Relaxed structures: amorphous SiO2/HfO2 with an oxide layer of 75% Ba and 25% Be

Each slab has the added oxide between SiO2 below and HfO2 above. Learned potentials melted, quenched and relaxed it. DFT then relaxed only its middle, for up to 12 steps.

A slab (Ba6Be2Hf24O104Si24), relaxed in r2SCAN:
160
Lattice="10.5 0 0 0 10.5 0 0 0 29" pbc="T T F"
O 5.556 5.339 5.158
O 2.915 6.08 5.184
O 3.831 10.454 5.197
O 4.749 7.971 5.278
O 6.627 9.704 5.301
O 1.243 9.675 5.432
O 7.293 3.114 5.71
Si 4.431 6.442 5.663
O 9.223 9.119 5.7
Si 5.069 9.499 5.737
O 1.045 4.351 5.818
O 0.517 7.113 5.817
Si 2.395 0.167 5.995
O 1.891 1.73 6.05
O 9.864 2.401 6.121
Si 1.555 5.878 6.074
Si 6.113 4.17 6.156
Si 0.204 8.68 6.208
Si 7.862 9.688 6.378
Si 0.844 2.901 6.555
O 4.822 3.277 6.628
Si 8.362 2.306 6.687
O 8.015 0.734 6.866
O 4.457 6.346 7.277
O 5.171 9.845 7.336
O 6.718 4.893 7.495
O 2.683 10.059 7.482
O 7.599 8.615 7.593
O 1.917 5.953 7.655
O 0.293 8.938 7.815
Si 4.509 2.993 8.208
O 8.348 3.036 8.158
O 0.941 3.118 8.168
Si 3.371 5.82 8.34
Si 4.021 10.445 8.318
O 3.85 1.557 8.407
Si 7.117 3.914 8.739
O 3.652 4.265 8.757
O 5.86 2.928 9.082
Si 7.468 8.551 9.207
Si 0.097 8.631 9.406
O 6.415 7.323 9.465
O 9.923 4.771 9.563
O 3.704 6.779 9.627
Si 0.493 3.517 9.666
O 0.758 7.142 9.744
O 8.985 8.373 9.717
O 4.126 9.867 9.78
O 6.768 9.806 10.013
O 7.447 4.529 10.181
O 0.864 9.673 10.27
Si 0.405 5.761 10.426
Si 5.115 7.072 10.408
O 1.58 4.569 10.463
O 0.173 2.278 10.626
Si 5.378 9.884 10.884
O 5.389 5.69 11.199
O 5.031 8.337 11.444
Si 6.902 5.164 11.563
Ba 4.079 3.052 11.8
O 5.103 0.571 11.868
O 10.404 6.023 11.94
O 7.803 6.448 11.966
Ba 2.303 9.182 12.139
Si 0.348 1.951 12.267
O 10.468 0.362 12.57
O 9.537 8.415 12.586
O 1.893 2.22 12.651
Si 9.199 6.842 12.696
O 6.643 4.148 12.787
O 9.842 2.852 13.127
Si 9.683 9.783 13.489
O 2.501 7.015 13.595
O 4.542 5.261 13.931
Be 5.994 4.867 14.072
Ba 0.906 4.605 14.217
O 9.239 6.248 14.176
O 8.287 10.214 14.164
Si 3.577 6.386 14.621
Ba 7.991 2.398 14.752
O 0.046 9.394 14.826
O 6.812 4.849 15.338
O 4.354 7.639 15.403
O 7.312 7.908 15.513
O 2.723 5.637 15.798
Hf 8.29 6.016 15.964
Hf 8.777 9.332 16.08
O 9.579 4.491 16.251
Ba 1.683 8.038 16.418
O 8.628 0.753 16.641
O 9.654 7.511 16.641
Hf 5.752 8.111 16.762
Ba 4.11 4.328 17.605
O 5.703 6.519 17.826
O 7.664 8.818 17.855
O 5.31 9.658 17.943
O 2.814 2.145 18.009
O 5.47 2.087 18.061
O 0.252 2.576 18.076
O 10.24 9.626 18.151
Hf 9.747 4.346 18.282
O 8.229 5.832 18.257
O 2.622 9.537 18.265
Hf 9.352 1.117 18.45
Hf 3.951 0.641 18.608
O 0.412 6.045 18.637
O 8.262 2.976 18.699
Hf 9.459 7.63 18.733
O 7.822 0.612 19.632
Hf 6.576 2.379 19.624
O 2.46 4.426 19.606
Hf 6.644 9.429 19.643
Hf 1.656 2.598 19.654
Hf 6.588 6.228 19.675
Hf 1.286 9.755 19.716
Be 1.223 5.343 19.944
O 5.834 4.319 19.965
O 0.114 0.887 20.111
O 7.958 7.746 20.082
O 5.354 0.647 20.176
O 2.67 0.809 20.166
O 0.061 4.164 20.203
O 5.394 7.79 20.156
O 0.27 8.048 20.185
O 1.326 2.525 21.808
O 6.576 2.525 21.806
O 1.327 6.025 21.81
O 6.577 6.027 21.808
O 1.33 9.52 21.812
O 6.578 9.523 21.808
O 4.05 2.533 22.002
O 9.299 2.524 22
O 4.048 6.036 22.003
O 9.3 6.028 22.004
O 4.05 9.531 22.003
O 9.301 9.525 22.003
Hf 5.165 0.781 22.289
Hf 10.415 0.776 22.29
Hf 5.164 4.284 22.29
Hf 10.415 4.276 22.29
Hf 5.167 7.782 22.292
Hf 10.418 7.777 22.295
Hf 2.579 2.531 23.392
Hf 7.827 2.524 23.39
Hf 2.579 6.032 23.395
Hf 7.83 6.026 23.393
Hf 2.582 9.529 23.396
Hf 7.83 9.525 23.393
O 1.284 0.781 23.765
O 3.725 0.783 23.814
O 6.532 0.779 23.764
O 8.975 0.775 23.814
O 1.283 4.282 23.765
O 3.725 4.283 23.816
O 6.533 4.28 23.764
O 8.974 4.274 23.813
O 1.288 7.776 23.771
O 3.731 7.784 23.823
O 6.537 7.777 23.766
O 8.979 7.777 23.82

A slab (Ba6Be2Hf24O104Si24), relaxed in r2SCAN:
160
Lattice="10.5 0 0 0 10.5 0 0 0 29" pbc="T T F"
O 7.792 6.409 5.276
O 9.318 0.576 5.39
O 6.5 4.325 5.429
O 5.131 6.697 5.384
O 0.735 9.336 5.414
O 4.4 3.028 5.466
O 9.634 3.344 5.56
O 7.236 1.981 5.715
O 1.735 3.892 5.651
O 2.828 7.731 5.673
O 10.344 5.91 5.767
Si 6.416 5.857 5.851
Si 8.843 1.992 6.05
Si 5.953 2.95 6.031
O 9.013 8.357 6.03
Si 9.833 9.723 6.126
Si 0.259 4.372 6.171
Si 9.035 6.769 6.232
Si 2.049 9.017 6.271
Si 3.193 3.701 6.38
O 2.794 10.474 6.379
Si 3.943 6.858 6.487
O 3.531 5.275 6.861
O 3.059 2.506 7.502
O 6.294 5.914 7.48
O 9.304 1.963 7.619
O 5.747 2.725 7.62
Si 2.815 0.906 7.731
O 4.352 7.884 7.723
O 9.842 10.011 7.726
O 0.318 4.396 7.798
O 8.743 6.346 7.804
O 1.593 8.544 7.754
O 1.346 0.961 8.422
Si 10.226 0.905 8.453
O 3.918 0.04 8.617
Si 7.461 5.685 8.582
O 7.516 4.09 8.899
Si 4.194 8.975 8.938
Si 6.137 3.213 9.114
Si 1.474 7.965 9.242
Si 0.596 4.918 9.305
O 1.486 6.334 9.279
O 5.002 4.09 9.729
O 5.543 8.777 9.76
O 2.923 8.448 9.894
O 9.717 1.012 9.958
O 6.533 1.893 9.984
O 0.232 8.641 9.996
O 1.384 3.745 10.1
O 9.766 5.275 10.118
O 7.46 6.317 10.123
O 8.024 9.09 10.547
Ba 4.289 6.096 10.693
Si 9.526 8.809 11.087
Si 6.481 8.958 11.104
Si 8.735 5.952 11.172
Si 6.572 1.484 11.54
Si 9.632 1.121 11.567
Si 1.397 3.326 11.703
O 6.079 10.433 11.7
O 9.448 7.346 11.78
O 8.14 1.563 12.031
O 0.296 2.131 12.049
O 2.871 2.711 12.03
O 9.928 10.061 12.062
O 6.036 7.871 12.165
O 5.524 2.298 12.439
O 1.006 4.655 12.489
O 8.567 5.162 12.534
O 4.537 4.747 12.643
Si 4.209 3.214 12.891
Ba 3.665 9.739 13.187
Hf 10.382 5.619 13.9
Ba 6.171 5.845 14.147
O 1.114 7.13 14.297
O 3.954 2.952 14.435
O 3.798 7.62 14.602
O 4.676 0.225 15.06
O 8.875 6.37 15.062
O 9.277 0.966 15.311
O 0.58 4.397 15.262
Si 2.389 7.372 15.377
O 1.749 1.535 15.572
Hf 0.007 2.468 15.708
O 8.557 3.456 15.653
Ba 9.661 8.874 15.899
Hf 3.74 1.704 15.988
Hf 7.487 1.629 16.183
O 1.954 8.769 16.151
O 2.463 6.056 16.335
O 6.53 4.938 16.555
Ba 5.504 8.81 16.609
O 5.629 2.368 16.685
Hf 8.488 5.312 16.739
O 7.494 10.318 16.928
Hf 1.592 4.655 17.439
O 10.482 3.148 17.591
O 3.081 3.15 17.609
O 7.699 7.148 17.576
O 3.657 0.404 17.761
O 10.34 5.836 17.795
O 7.851 2.324 17.997
O 3.708 8.055 18.067
Hf 6.162 3.698 18.183
O 0.251 8.68 18.217
Hf 2.166 9.396 18.183
Be 9.176 3.024 18.61
O 7.988 4.677 18.794
O 5.375 5.439 19.033
O 2.109 5.651 19.086
O 1.53 0.55 19.222
Hf 3.345 1.853 19.21
Hf 0.326 7.046 19.347
Ba 8.244 0.034 19.424
Hf 7.212 6.579 19.406
Hf 3.856 6.716 19.465
O 5.223 2.621 19.67
O 9.562 2.321 19.889
O 5.674 7.848 19.92
O 2.079 8.076 19.94
Be 0.607 1.732 20.001
O 1.841 2.823 20.028
O 8.967 7.646 19.963
O 0.321 1.389 21.584
O 3.819 1.39 21.584
O 7.32 1.391 21.585
O 0.321 6.641 21.576
O 3.822 6.642 21.576
O 7.323 6.642 21.577
O 0.322 3.916 21.774
O 3.818 3.916 21.771
O 7.32 3.918 21.773
O 0.321 9.168 21.773
O 3.826 9.169 21.773
O 7.324 9.17 21.77
Hf 2.07 2.799 22.066
Hf 5.569 2.802 22.063
Hf 9.07 2.801 22.065
Hf 2.074 8.053 22.056
Hf 5.574 8.053 22.057
Hf 9.072 8.053 22.059
Hf 0.322 0.136 23.167
Hf 3.824 0.136 23.166
Hf 7.323 0.137 23.167
Hf 0.323 5.389 23.161
Hf 3.82 5.389 23.159
Hf 7.321 5.389 23.161
O 2.069 1.429 23.542
O 5.567 1.434 23.539
O 9.073 1.432 23.539
O 2.07 6.682 23.529
O 5.572 6.684 23.531
O 9.074 6.683 23.533
O 2.072 4.239 23.591
O 5.569 4.244 23.585
O 9.07 4.242 23.588
O 2.074 9.487 23.586
O 5.576 9.49 23.588
O 9.07 9.488 23.591

A slab (Ba6Be2Hf24O104Si24), relaxed in r2SCAN:
160
Lattice="10.5 0 0 0 10.5 0 0 0 29" pbc="T T F"
O 3.676 7.601 5.227
O 5.307 5.463 5.442
O 3.082 10.198 5.36
O 2.122 2.226 5.523
O 2.661 4.949 5.517
O 0.123 4.007 5.718
O 5.762 9.239 5.733
Si 3.829 6.07 5.824
Si 4.127 9.036 5.906
O 0.396 0.261 5.951
O 7.866 4.524 5.975
O 7.292 7.121 5.967
O 8.358 9.813 6.03
Si 1.979 0.696 6.099
O 8.884 2.026 6.076
Si 1.704 3.715 6.08
Si 6.698 5.622 6.323
Si 9.169 3.607 6.401
Si 7.172 8.71 6.399
Si 9.377 0.523 6.529
O 3.804 6.419 7.406
O 4.008 9.13 7.522
O 2.336 0.606 7.694
O 1.901 3.538 7.682
O 6.119 5.39 7.874
O 9.402 3.874 7.986
O 7.287 8.563 8.033
O 9.405 0.626 8.156
O 8.967 6.445 8.269
Si 3.455 10.267 8.518
Si 4.685 5.792 8.598
Si 9.754 5.168 8.891
O 0.86 5.498 8.943
Si 8.414 7.812 8.944
O 4.608 0.813 9.04
Si 2.078 4.34 9.075
O 3.679 4.651 9.161
O 9.663 8.758 9.309
Si 9.647 10.369 9.518
O 4.867 6.896 9.772
O 2.761 9.691 9.881
O 6.619 2.059 10.145
O 0.482 0.34 10.206
O 7.675 7.291 10.321
Si 5.196 1.374 10.419
O 1.84 3.413 10.41
O 8.396 0.175 10.502
O 9.549 5.201 10.479
O 9.051 2.731 10.666
Si 7.912 1.654 11.038
O 4.287 2.528 11.117
Si 1.717 10.206 11.057
Si 4.428 6.998 11.367
O 5.471 0.194 11.485
Si 2.715 2.629 11.552
Si 9.022 4.089 11.56
O 7.485 4.701 11.685
O 3.161 6.142 11.692
Si 7.395 6.372 11.671
O 2.271 1.083 11.783
O 4.269 8.508 12.024
O 5.816 6.495 12.119
O 1.202 9.166 12.142
Ba 0.836 6.369 12.359
O 7.741 1.619 12.615
Si 5.081 9.723 12.732
O 9.925 4.1 12.836
O 8.313 6.933 12.836
Ba 8.903 9.396 12.816
O 2.739 3.399 12.969
O 6.328 9.179 13.618
Ba 5.806 2.81 13.842
O 4.389 0.133 13.899
Si 2.378 3.675 14.559
O 1.664 5.166 14.636
Ba 9.382 2.446 14.82
Ba 6.297 6.774 14.775
O 9.86 10.245 14.928
Ba 1.892 10.312 15.053
O 1.447 2.526 15.158
O 7.457 0.762 15.382
O 3.804 3.795 15.352
O 7.588 4.481 15.458
Hf 5.803 10.202 15.545
O 9.492 6.36 15.564
Be 8.533 10.148 15.621
O 7.603 8.851 16.026
O 4.61 8.545 16.099
O 4.94 1.432 16.212
Hf 0.806 5.905 16.254
Si 8.562 5.312 16.411
O 1.297 7.781 16.388
O 9.835 4.443 17.069
Hf 4.249 2.928 17.215
O 9.924 1.617 17.514
O 2.022 4.763 17.527
O 7.735 6.292 17.484
O 5.706 4.203 17.644
O 2.404 2.176 17.793
O 2.534 9.866 17.779
O 6.056 9.891 17.762
O 9.52 9.302 17.945
Hf 7.617 8.418 17.956
Hf 0.635 3.051 18.112
Hf 4.254 8.631 18.052
Hf 0.845 8.402 18.256
O 2.782 7.39 18.748
O 5.81 7.369 18.662
O 0.061 6.686 18.868
O 4.511 1.794 19.042
Hf 6.266 5.416 19.065
Hf 9.518 0.568 19.196
Hf 2.592 0.735 19.287
O 7.819 1.651 19.279
Hf 2.432 5.568 19.336
Hf 6.156 0.675 19.368
O 0.748 1.75 19.661
O 4.238 4.803 19.711
O 8.085 4.896 19.737
O 7.736 9.582 19.736
O 0.657 4.456 19.777
Be 9.693 5.539 19.792
O 0.888 9.748 19.787
O 4.293 9.814 19.771
O 2.571 0.467 21.414
O 6.071 0.47 21.408
O 9.562 0.469 21.41
O 2.573 5.719 21.418
O 6.075 5.721 21.42
O 9.564 5.72 21.422
O 2.575 3.19 21.607
O 6.072 3.193 21.612
O 9.57 3.193 21.61
O 2.574 8.44 21.61
O 6.077 8.439 21.613
O 9.573 8.439 21.61
Hf 0.824 4.306 21.899
Hf 4.324 4.306 21.901
Hf 7.821 4.31 21.904
Hf 0.823 9.555 21.895
Hf 4.326 9.554 21.894
Hf 7.823 9.555 21.894
Hf 2.573 1.717 22.997
Hf 6.072 1.715 22.997
Hf 9.569 1.719 22.996
Hf 2.574 6.969 23.002
Hf 6.075 6.968 23.006
Hf 9.573 6.97 23.006
O 0.816 0.422 23.366
O 4.325 0.42 23.367
O 7.818 0.422 23.368
O 0.824 2.863 23.419
O 4.321 2.862 23.426
O 7.821 2.864 23.426
O 0.825 5.672 23.373
O 4.324 5.672 23.376
O 7.821 5.673 23.384
O 0.824 8.115 23.424
O 4.324 8.114 23.424
O 7.826 8.117 23.428

A slab (Ba6Be2Hf24O104Si24), relaxed in r2SCAN:
160
Lattice="10.5 0 0 0 10.5 0 0 0 29" pbc="T T F"
O 2.317 4.683 5.144
O 4.77 3.497 5.337
O 10.159 4.002 5.306
O 4.715 6.122 5.414
O 7.372 3.883 5.696
Si 3.841 4.795 5.736
O 1.594 2.268 5.918
Si 1.159 3.825 5.932
O 6.919 7.622 5.948
O 6.469 1.469 6.169
Si 6.066 3.047 6.22
O 2.811 0.039 6.29
Si 8.874 3.632 6.258
O 8.157 9.908 6.291
Si 5.41 7.195 6.424
O 4.389 8.449 6.492
O 8.982 2.022 6.551
O 9.612 7.793 6.705
Si 7.846 0.887 6.847
Si 8.081 8.376 6.832
Si 2.26 1.358 7.066
Si 3.17 9.232 7.183
O 3.602 4.779 7.335
O 1.856 8.238 7.35
O 1.033 4.197 7.519
O 8.996 4.578 7.58
O 5.712 3.369 7.792
Si 0.318 7.854 7.825
O 3.384 2.216 7.879
O 5.585 6.609 7.939
O 1.217 0.791 8.169
Si 4.162 3.597 8.278
O 7.768 0.681 8.432
Si 10.361 4.846 8.433
O 7.567 8.204 8.391
O 0.245 6.421 8.599
O 3.718 9.927 8.559
O 10.392 9.069 8.802
Si 6.406 7.346 9.126
Si 0.472 0.001 9.366
O 9.703 0.835 9.784
O 4.202 3.858 9.86
O 5.346 8.247 9.892
Si 8.129 0.973 9.987
O 10.393 4.385 9.969
Si 3.992 9.174 10.011
O 7.001 6.217 10.077
Ba 2.595 5.997 10.186
O 2.751 8.293 10.368
O 1.256 0.002 10.781
O 7.203 10.39 10.799
O 8.124 2.315 10.919
O 5.626 1.88 11.067
O 4.439 10.188 11.175
Si 4.924 3.293 11.278
Si 10.042 4.657 11.568
Si 7.001 5.701 11.635
Si 5.837 0.37 11.661
O 5.998 4.408 11.699
O 8.605 5.329 11.802
O 3.674 3.008 12.23
O 0.744 5.561 12.187
Si 0.706 0.289 12.294
O 10.121 3.265 12.314
O 9.639 0.802 12.431
Si 8.844 2.251 12.433
O 3.307 5.847 12.559
O 6.633 6.81 12.685
O 1.692 1.377 12.977
Ba 8.243 8.83 13.087
O 0.577 9.42 13.134
O 6.119 10.472 13.167
Si 1.984 5.431 13.337
Si 2.766 2.483 13.478
O 7.937 2.574 13.673
Ba 4.405 8.005 13.832
O 2.024 3.885 13.927
O 1.769 6.42 14.572
O 3.662 1.932 14.686
O 2.691 9.636 14.887
Hf 0.707 9.678 15.159
O 9.191 9.941 15.297
O 7.308 8.134 15.476
Ba 6.958 1.179 15.645
Be 0.908 6.539 15.819
Ba 8.1 5.127 15.888
O 4.929 6.76 16.084
Hf 3.398 0.455 16.218
Ba 3.723 4.488 16.249
Be 8.255 9.111 16.173
O 1.134 0.81 16.263
O 0.603 8.025 16.29
O 0.197 5.342 16.422
O 5.031 9.871 16.504
Hf 5.967 8.026 17.099
O 7.196 3.137 17.32
O 3.726 2.102 17.388
O 7.694 9.604 17.541
O 7.293 6.598 17.781
O 2.256 6.429 17.879
O 2.485 9.901 17.914
Hf 0.784 1.139 18.244
O 1.482 3.083 18.18
Hf 0.671 4.932 18.348
Hf 1.064 8.196 18.318
O 9.417 1.589 18.603
O 9.315 4.47 18.785
O 10.376 9.742 18.799
O 4.288 4.552 18.885
O 10.236 6.858 18.941
O 4.696 8.064 18.942
Hf 7.911 2.974 19.11
Hf 3.438 2.687 19.298
Hf 8.415 10.073 19.349
Hf 8.294 6.328 19.441
Hf 3.525 6.288 19.471
Hf 3.727 9.833 19.542
O 4.587 1.066 19.609
O 2.011 1.132 19.887
O 7.295 1.143 19.92
O 7.623 8.247 19.941
O 7.149 4.71 19.984
O 1.97 4.919 19.982
O 2.247 8.175 19.953
O 3.288 2.937 21.575
O 8.539 2.934 21.578
O 3.284 6.444 21.573
O 8.536 6.433 21.577
O 3.29 9.935 21.571
O 8.542 9.928 21.579
O 0.763 2.937 21.767
O 6.016 2.935 21.772
O 0.76 6.437 21.766
O 6.011 6.435 21.769
O 0.765 9.936 21.766
O 6.016 9.934 21.771
Hf 1.881 1.186 22.056
Hf 7.131 1.184 22.064
Hf 1.877 4.688 22.057
Hf 7.128 4.687 22.063
Hf 1.88 8.187 22.055
Hf 7.129 8.185 22.062
Hf 4.544 2.934 23.159
Hf 9.796 2.934 23.159
Hf 4.54 6.436 23.157
Hf 9.793 6.435 23.159
Hf 4.543 9.933 23.156
Hf 9.798 9.932 23.158
O 3.252 1.187 23.528
O 8.504 1.187 23.534
O 3.248 4.69 23.528
O 8.502 4.687 23.533
O 3.251 8.191 23.529
O 8.502 8.184 23.535
O 0.445 1.183 23.579
O 5.692 1.184 23.585
O 0.442 4.685 23.582
O 5.689 4.685 23.585
O 0.444 8.185 23.582
O 5.691 8.183 23.584

A slab (Ba6Be2Hf24O104Si24), relaxed in r2SCAN:
160
Lattice="10.5 0 0 0 10.5 0 0 0 29" pbc="T T F"
O 1.498 8.148 5.051
O 4.139 8.991 5.18
O 9.318 9.075 5.152
O 6.758 9.815 5.42
O 3.448 6.298 5.47
Si 2.994 7.885 5.653
Si 0.307 8.926 5.842
O 0.81 10.486 5.945
Si 5.265 9.789 6.106
Si 8.231 9.89 6.078
O 5.073 0.924 6.281
O 8.931 0.849 6.47
O 4.364 3.748 6.511
O 0.397 2.699 6.723
Si 3.603 5.219 6.731
Si 0.012 1.104 6.833
Si 4.455 2.186 7.118
O 2.082 4.79 7.162
O 2.952 1.601 7.316
O 2.825 8.132 7.261
O 10.45 8.149 7.26
O 5.263 8.869 7.484
O 8.076 9.159 7.511
Si 1.056 3.74 7.831
O 4.382 6.175 7.839
O 8.307 6.559 7.931
Si 4.171 7.804 8.12
Si 9.045 8.014 8.089
O 0.596 0.721 8.331
O 5.297 2.321 8.517
Si 2.056 1.378 8.649
O 6.665 4.502 8.632
O 10.365 4.466 8.638
O 1.724 2.907 9.074
Si 7.516 5.774 9.097
Si 5.425 3.722 9.407
O 9.329 8.182 9.643
O 4.08 4.416 9.719
O 4.017 8.104 9.669
O 2.764 0.509 9.771
Ba 8.22 1.633 9.882
O 6.576 6.809 9.911
O 8.584 5.236 10.195
Si 10.109 4.774 10.27
O 6.271 3.272 10.729
O 0.601 5.86 10.898
O 8.816 10.277 11.148
Si 9.125 8.738 11.167
O 10.115 3.492 11.328
Si 3.842 8.098 11.275
Si 3.082 0.573 11.398
Si 6.657 6.949 11.538
O 2.56 7.212 11.667
O 4.147 1.663 11.762
O 3.65 9.595 11.806
O 7.891 7.918 11.889
O 0.01 8.275 11.927
Ba 2.934 4.03 11.953
O 5.184 7.485 11.983
O 1.659 0.862 12.125
Si 0.991 6.962 12.101
Si 6.539 3.926 12.214
O 6.933 5.508 12.213
O 7.861 2.919 12.448
Si 9.451 3.086 12.848
O 5.27 3.815 13.137
O 10.04 1.668 13.345
Si 1.205 1.464 13.611
O 0.949 6.438 13.577
O 1.7 2.95 13.838
Ba 5.709 1.187 13.882
O 9.449 4.26 13.967
O 1.586 0.321 14.708
O 7.591 10.065 14.746
Ba 10.067 8.936 14.866
O 7.176 3.259 15.021
Si 8.374 4.318 15.257
Ba 5.1 5.32 15.374
O 7.797 5.799 15.432
O 4.787 9.911 15.595
Ba 0.937 5.079 15.829
O 3.084 3.998 16.142
Hf 6.755 9.422 16.333
Hf 2.953 10.074 16.253
O 5.255 2.569 16.427
O 1.818 8.439 16.439
O 9.049 3.659 16.58
O 5.883 7.499 16.634
O 8.418 8.112 16.599
Be 7.456 6.799 16.66
Hf 7.236 2.522 17.017
Si 3.739 2.828 17.025
O 2.972 1.402 17.064
O 7.119 0.622 17.433
O 7.557 6.218 18.122
O 0.11 6.54 18.17
O 3.456 6.628 18.219
O 3.535 9.371 18.201
O 0.015 9.202 18.409
O 3.947 3.472 18.518
O 6.967 8.926 18.547
O 6.69 3.506 18.558
Hf 1.743 7.91 18.568
Hf 5.134 7.844 18.652
Hf 8.883 7.853 18.702
Be 5.284 2.898 19.313
O 8.8 1.129 19.499
O 1.733 1.117 19.636
O 5.282 1.297 19.61
Hf 7.101 0.102 19.746
Hf 7.199 5.128 19.814
Hf 3.469 5.169 19.812
Hf 0.012 0.137 19.858
Hf 3.469 0.181 19.856
Hf 0.072 5.304 19.93
O 5.404 6.366 19.868
O 1.802 6.51 20.074
O 1.748 4.046 20.241
O 8.888 6.538 20.209
O 8.911 4.027 20.262
O 1.886 9.161 20.263
O 5.142 9.214 20.264
O 8.764 9.231 20.318
O 5.281 3.981 20.43
O 0.055 5.16 21.941
O 3.555 5.155 21.944
O 7.037 5.158 21.945
O 0.054 10.41 21.946
O 3.539 10.403 21.94
O 7.059 10.405 21.945
O 0.049 2.636 22.143
O 3.548 2.626 22.127
O 7.043 2.632 22.133
O 0.054 7.882 22.133
O 3.552 7.879 22.135
O 7.055 7.882 22.143
Hf 1.802 3.75 22.424
Hf 8.796 3.747 22.426
Hf 5.294 3.752 22.428
Hf 1.802 9 22.426
Hf 5.302 8.993 22.424
Hf 8.805 9.001 22.432
Hf 0.05 1.164 23.529
Hf 3.546 1.163 23.521
Hf 7.046 1.166 23.524
Hf 0.054 6.416 23.523
Hf 3.551 6.412 23.528
Hf 7.05 6.412 23.53
O 1.803 5.122 23.895
O 5.296 5.12 23.906
O 8.799 5.122 23.892
O 1.798 10.372 23.901
O 5.296 10.372 23.888
O 8.804 10.373 23.903
O 1.803 2.314 23.952
O 5.293 2.312 23.952
O 8.792 2.313 23.951
O 1.801 7.564 23.954
O 5.3 7.562 23.955
O 8.806 7.562 23.955

A slab (Ba6Be2Hf24O104Si24), relaxed in r2SCAN:
160
Lattice="10.5 0 0 0 10.5 0 0 0 29" pbc="T T F"
O 9.98 6.447 5.064
O 8.835 9.25 5.084
O 1.002 4.284 5.41
O 8.344 1.584 5.491
Si 9.176 7.733 5.702
O 3.7 4.014 5.827
O 8.813 4.104 5.805
O 4.013 0.08 5.865
O 2.123 1.965 5.93
Si 10.143 5.045 5.904
O 7.734 7.048 5.894
O 5.351 8.254 5.858
Si 8.335 0.041 6.013
O 6.27 3.27 6.075
Si 2.203 3.553 6.235
Si 7.845 2.907 6.326
O 1.362 9.98 6.289
O 5.545 5.747 6.445
O 6.756 10.362 6.352
Si 2.582 0.539 6.518
Si 5.262 9.753 6.481
Si 5.084 4.227 6.643
Si 6.294 7.138 6.575
O 10.095 8.07 6.999
O 9.394 0.018 7.268
Si 0.196 9.522 7.354
O 10.331 5.324 7.506
O 1.98 3.914 7.823
O 7.871 2.614 7.941
O 2.798 0.661 8.117
O 6.611 7.559 8.122
O 4.989 9.603 8.068
O 4.756 4.007 8.213
Si 0.583 4.335 8.553
O 10.26 2.956 8.726
O 0.914 9.46 8.803
Si 8.739 2.892 9.257
Si 2.039 0 9.424
Si 6.361 7.102 9.647
Si 4.733 9.583 9.647
Si 4.803 4.292 9.817
O 8.216 4.303 9.844
O 5.37 5.846 9.761
O 3.147 9.332 9.875
O 0.705 5.103 9.992
Ba 2.706 6.828 9.996
O 8.834 1.742 10.34
O 5.46 8.285 10.292
O 3.347 4.45 10.427
O 7.712 6.788 10.444
O 5.076 0.325 10.581
O 1.686 0.974 10.564
O 5.656 3.258 10.724
Si 8.004 5.315 11.107
O 7.425 0.118 11.612
Si 0.443 5.141 11.664
Si 8.43 1.339 11.837
O 9.379 5.362 11.905
Si 5.871 0.252 12.029
Ba 3.026 2.455 12.064
O 6.85 4.93 12.128
O 1.1 6.603 12.094
Si 6.143 3.336 12.396
O 0.964 3.909 12.494
O 7.782 2.655 12.58
O 9.664 0.776 12.727
O 5.543 1.679 12.685
O 5.615 9.563 13.057
O 5.044 3.944 13.419
O 0.029 8.732 13.479
Si 0.828 7.295 13.623
Si 9.734 10.112 13.954
Ba 5.136 6.393 14.227
Be 6.62 9.731 14.25
O 2.23 7.43 14.342
O 10.299 6.225 14.358
O 8.205 9.794 14.393
Ba 10.09 2.966 14.496
O 7.68 7.081 14.642
O 0.108 0.387 15.057
Si 8.923 6.27 15.263
O 6.035 9.652 15.643
O 8.626 4.71 15.711
Ba 1.822 9.206 16.277
Hf 7.365 8.417 16.416
O 5.9 7.065 16.587
O 9.221 7.2 16.577
Be 8.05 4.228 17.092
Ba 5.64 1.211 17.357
O 7.974 2.827 17.793
O 7.942 10.298 17.807
O 3.403 10.455 17.927
O 7.603 5.293 18.096
O 0.478 0.093 18.204
O 0.45 2.585 18.235
O 3.639 2.663 18.202
O 3.903 5.375 18.238
O 0.509 5.391 18.259
O 0.639 7.892 18.319
O 3.819 7.856 18.315
O 7.466 7.836 18.422
Hf 9.287 1.239 18.542
Hf 5.562 6.634 18.537
Hf 9.327 6.589 18.642
Hf 2.152 1.366 18.708
Hf 2.23 6.493 18.802
O 5.707 10.317 19.55
Hf 4.03 3.894 19.734
Hf 3.944 9.315 19.722
Hf 7.435 3.901 19.774
Hf 0.444 3.962 19.78
Hf 0.479 9.252 19.84
Hf 7.416 9.33 19.79
O 5.781 5.122 19.896
O 9.207 5.091 20.035
O 5.789 2.656 20.149
O 2.218 5.06 20.146
O 9.188 10.41 20.074
O 9.155 2.541 20.187
O 5.657 7.877 20.225
O 9.297 7.859 20.225
O 2.202 10.409 20.165
O 2.163 2.599 20.3
O 2.201 7.854 20.308
O 0.456 3.754 21.9
O 3.955 3.753 21.904
O 7.459 3.757 21.906
O 0.461 9.004 21.913
O 3.97 9.007 21.911
O 7.465 9.008 21.916
O 0.461 1.23 22.095
O 3.961 1.231 22.101
O 7.462 1.234 22.107
O 0.461 6.483 22.099
O 3.961 6.484 22.098
O 7.461 6.484 22.106
Hf 2.21 2.348 22.385
Hf 5.71 2.349 22.392
Hf 9.212 2.349 22.388
Hf 2.212 7.599 22.393
Hf 5.713 7.6 22.398
Hf 9.213 7.603 22.398
Hf 0.459 5.012 23.483
Hf 3.957 5.013 23.485
Hf 7.46 5.014 23.49
Hf 0.463 10.267 23.491
Hf 3.962 10.265 23.492
Hf 7.463 10.266 23.497
O 2.209 0.917 23.916
O 5.709 0.916 23.921
O 9.216 0.917 23.918
O 2.208 3.724 23.854
O 5.708 3.723 23.859
O 9.21 3.725 23.857
O 2.21 6.163 23.914
O 5.707 6.163 23.921
O 9.212 6.164 23.918
O 2.215 8.975 23.862
O 5.713 8.976 23.867
O 9.213 8.976 23.87
